Relaxed crystal structures

CuInSiTe4 (I-4), relaxed in r2SCAN:
{"group": "I-4", "cell": {"a": 5.963, "c": 12.11}, "sites": [["Cu", "2a", 0, 0, 0], ["Si", "2b", 0, 0, 0.5], ["In", "2c", 0, 0.5, 0.25], ["Te", "8g", 0.2836, 0.2272, 0.122]]}

AgInSiTe4 (I-4), relaxed in r2SCAN:
{"group": "I-4", "cell": {"a": 6.197, "c": 11.862}, "sites": [["Ag", "2a", 0, 0, 0], ["Si", "2b", 0, 0, 0.5], ["In", "2c", 0, 0.5, 0.25], ["Te", "8g", 0.2969, 0.2434, 0.1284]]}

AuInSiTe4 (I-4), relaxed in r2SCAN:
{"group": "I-4", "cell": {"a": 6.101, "c": 12.019}, "sites": [["Au", "2a", 0, 0, 0], ["Si", "2b", 0, 0, 0.5], ["In", "2c", 0, 0.5, 0.25], ["Te", "8g", 0.2948, 0.2371, 0.1269]]}

AuInGeTe4 (I-4), relaxed in r2SCAN:
{"group": "I-4", "cell": {"a": 6.132, "c": 12.123}, "sites": [["Au", "2a", 0, 0, 0], ["Ge", "2b", 0, 0, 0.5], ["In", "2c", 0, 0.5, 0.25], ["Te", "8g", 0.2885, 0.23, 0.1297]]}

AuInSiTe4 (I-4), relaxed in r2SCAN:
{"group": "I-4", "cell": {"a": 6.01, "c": 12.401}, "sites": [["In", "2a", 0, 0, 0], ["Si", "2b", 0, 0, 0.5], ["Au", "2c", 0, 0.5, 0.25], ["Te", "8g", 0.2947, 0.2501, 0.1329]]}

KInSiTe4 (I222), relaxed in r2SCAN:
{"group": "I222", "cell": {"a": 8.706, "b": 8.925, "c": 6.92}, "sites": [["K", "2a", 0, 0, 0], ["In", "2b", 0.5, 0, 0], ["Si", "2d", 0, 0.5, 0], ["Te", "8k", 0.3348, 0.1607, 0.2794]]}

In3AsTe3 (Pmm2), relaxed in r2SCAN:
{"group": "Pmm2", "cell": {"a": 4.393, "b": 8.778, "c": 6.29}, "sites": [["In", "1b", 0, 0.5, 0], ["In", "2h", 0.5, 0.2475, 0.4736], ["As", "1d", 0.5, 0.5, 0.2405], ["Te", "1c", 0.5, 0, 0.2065], ["Te", "2g", 0, 0.2276, 0.7621]]}

AuInSnTe4 (I-4), relaxed in r2SCAN:
{"group": "I-4", "cell": {"a": 6.257, "c": 12.375}, "sites": [["Au", "2a", 0, 0, 0], ["Sn", "2b", 0, 0, 0.5], ["In", "2c", 0, 0.5, 0.25], ["Te", "8g", 0.273, 0.2214, 0.1343]]}

AuInSiTe4 (P222), relaxed in r2SCAN:
{"group": "P222", "cell": {"a": 5.695, "b": 6.259, "c": 6.431}, "sites": [["Au", "1e", 0.5, 0.5, 0], ["In", "1f", 0.5, 0, 0.5], ["Si", "1g", 0, 0.5, 0.5], ["Te", "4u", 0.2093, 0.2549, 0.2423]]}

AuInSiTe4 (C2), relaxed in r2SCAN:
{"group": "C2", "cell": {"a": 12.187, "b": 6.953, "c": 7.039, "beta": 124.9}, "sites": [["In", "2a", 0, 0, 0], ["Si", "2a", 0, 0.518, 0], ["Au", "2b", 0, 0.2838, 0.5], ["Te", "4c", 0.149, 0.288, 0.3466], ["Te", "4c", 0.8679, 0.7268, 0.0901]]}
